Relaxed structures from a DFT study of S substituting for Al at the Σ3 (112)[1-10] symmetric tilt grain boundary in CsCl-type NiAl

They can include metastable forms and reference structures, such as a clean host or a free molecule. Learned potentials proposed many of the starting structures, and made any amorphous part.

A bicrystal and its third vector (Al87Ni88S), relaxed in r2SCAN:
176
Lattice="8.0999 4.9602 -0.006 -8.0999 4.9602 -0.006 0 -0.0316 25.9539" pbc="T T T"
Al -1.013 0.846 0.008
Ni -5.064 3.329 0.005
Ni -1.013 3.331 0.006
Ni 3.037 3.329 -0.001
Al -5.062 5.803 -0.008
Al -1.013 5.805 -0.005
Al 3.036 5.803 -0.002
Ni -1.013 8.29 -0.003
Al -3.038 2.497 1.313
Al 1.011 2.497 1.307
Ni -7.087 4.944 1.268
Ni -3.036 4.942 1.264
Ni 1.01 4.942 1.258
Ni 5.06 4.944 1.268
Al -3.038 7.457 1.301
Al 1.011 7.457 1.301
Ni -5.061 6.618 2.343
Ni -1.013 6.622 2.347
Ni 3.034 6.618 2.349
Ni -1.013 1.662 2.366
Al -5.062 4.149 2.388
Al 3.035 4.149 2.382
Al -1.013 4.152 2.395
Al -1.013 9.112 2.379
Al 1.015 0.843 3.56
Ni -3.039 3.34 3.592
Ni 1.013 3.34 3.586
Ni 5.062 3.337 3.583
Al -3.035 5.802 3.56
Al 1.008 5.802 3.56
Al 5.059 5.803 3.56
Ni 1.012 8.298 3.577
Al -1.013 2.506 4.737
Al 3.041 2.499 4.725
Ni -5.058 4.984 4.724
Ni -1.013 4.99 4.745
Ni 3.032 4.984 4.73
Ni 7.087 4.988 4.726
Al -1.013 7.46 4.721
Al 3.032 7.459 4.725
Ni 1.018 1.679 5.884
Al -3.036 4.154 5.923
Al 1.01 4.154 5.917
Al 5.059 4.151 5.906
Ni -3.028 6.64 5.887
Ni 1.001 6.64 5.887
Ni 5.056 6.639 5.884
Al 1.014 9.111 5.9
Al -1.013 0.847 7.057
Ni -5.069 3.296 7.1
Ni -1.013 3.313 7.115
Ni 3.042 3.296 7.094
Al -5.057 5.785 7.053
Al -1.013 5.798 7.099
Al 3.031 5.785 7.059
Ni -1.013 8.27 7.077
Al 1.014 2.485 8.248
Ni -7.084 4.962 8.224
Ni 5.058 4.962 8.224
Al -3.041 2.485 8.254
Ni -3.047 4.958 8.261
Ni 1.021 4.958 8.255
Al -3.033 7.44 8.251
Al 1.007 7.44 8.251
Al -1.013 9.151 9.347
Ni -1.013 1.662 9.412
Al -5.091 4.117 9.425
Al 3.064 4.117 9.419
Al -1.013 4.151 9.443
Ni -5.069 6.581 9.38
Ni 3.042 6.581 9.386
Ni -1.013 6.62 9.501
Al 1.009 0.821 10.582
Ni -3.05 3.296 10.616
Ni 1.023 3.296 10.61
Al -3.094 5.741 10.599
Al 1.067 5.741 10.599
Al 5.064 5.781 10.582
Ni 5.114 3.289 10.671
Ni 0.959 8.249 10.665
S -1.013 7.567 11.509
Al -1.013 2.513 11.684
Al 3.028 2.479 11.668
Ni -5.087 4.984 11.725
Ni 3.06 4.984 11.731
Ni 7.087 4.994 11.707
Ni -1.013 5.106 11.748
Al 3.045 7.439 11.668
Ni 0.999 1.607 12.969
Al -3.03 4.089 12.985
Al 1.004 4.089 12.979
Al 5.016 4.106 13.01
Ni -3.205 6.529 13.026
Ni 1.179 6.529 13.026
Ni 5.074 6.567 12.969
Al 1.057 9.067 13.004
Al -1.013 7.323 14.098
Ni 7.087 4.895 14.237
Al -1.013 2.389 14.292
Al 3.002 2.415 14.292
Ni -5.063 4.923 14.26
Ni -1.013 4.901 14.253
Ni 3.036 4.923 14.266
Al 3.071 7.375 14.292
Ni -3.03 3.244 15.349
Ni 1.003 3.244 15.343
Ni 5.09 3.223 15.281
Ni 0.983 8.183 15.275
Al 1.004 0.75 15.364
Al -3.033 5.71 15.363
Al 1.006 5.71 15.363
Al 5.069 5.71 15.364
Al -5.076 4.052 16.546
Al 3.049 4.052 16.54
Ni -1.013 6.539 16.513
Al -1.013 9.004 16.517
Ni -1.013 1.547 16.565
Al -1.013 4.06 16.553
Ni -5.069 6.517 16.555
Ni 3.042 6.517 16.561
Al -3.037 2.398 17.713
Al 1.011 2.398 17.707
Ni -7.099 4.87 17.715
Ni -3.044 4.873 17.714
Ni 1.017 4.873 17.708
Ni 5.073 4.87 17.715
Al -3.033 7.359 17.684
Al 1.007 7.359 17.684
Ni -1.013 8.18 18.846
Al -1.013 0.749 18.896
Ni -5.073 3.213 18.859
Ni -1.013 3.222 18.869
Ni 3.046 3.213 18.853
Al -5.068 5.704 18.88
Al -1.013 5.713 18.867
Al 3.041 5.704 18.886
Al -3.041 4.075 20.045
Al 1.015 4.075 20.039
Al 5.065 4.075 20.045
Al 1.008 9.035 20.039
Ni 1.011 1.606 20.08
Ni -3.036 6.564 20.058
Ni 1.009 6.564 20.058
Ni 5.063 6.566 20.08
Al -1.013 2.427 21.236
Al 3.04 2.422 21.225
Ni -5.067 4.907 21.21
Ni -1.013 4.914 21.21
Ni 3.04 4.907 21.216
Ni 7.087 4.912 21.221
Al -1.013 7.385 21.219
Al 3.033 7.382 21.225
Al 1.012 0.766 22.395
Ni -3.041 3.264 22.378
Ni 1.015 3.264 22.372
Ni 5.065 3.265 22.376
Al -3.039 5.727 22.386
Al 1.012 5.727 22.386
Al 5.062 5.727 22.395
Ni 1.008 8.225 22.37
Ni -1.013 1.587 23.608
Al -5.065 4.075 23.574
Al -1.013 4.078 23.571
Al 3.038 4.075 23.568
Ni -5.063 6.544 23.592
Ni -1.013 6.547 23.592
Ni 3.037 6.544 23.598
Al -1.013 9.037 23.569
Al 1.013 2.42 24.649
Al -3.038 7.378 24.644
Al 1.011 7.378 24.644
Al -3.039 2.42 24.655
Ni -7.089 4.865 24.701
Ni -3.039 4.866 24.692
Ni 1.012 4.866 24.686
Ni 5.062 4.865 24.701
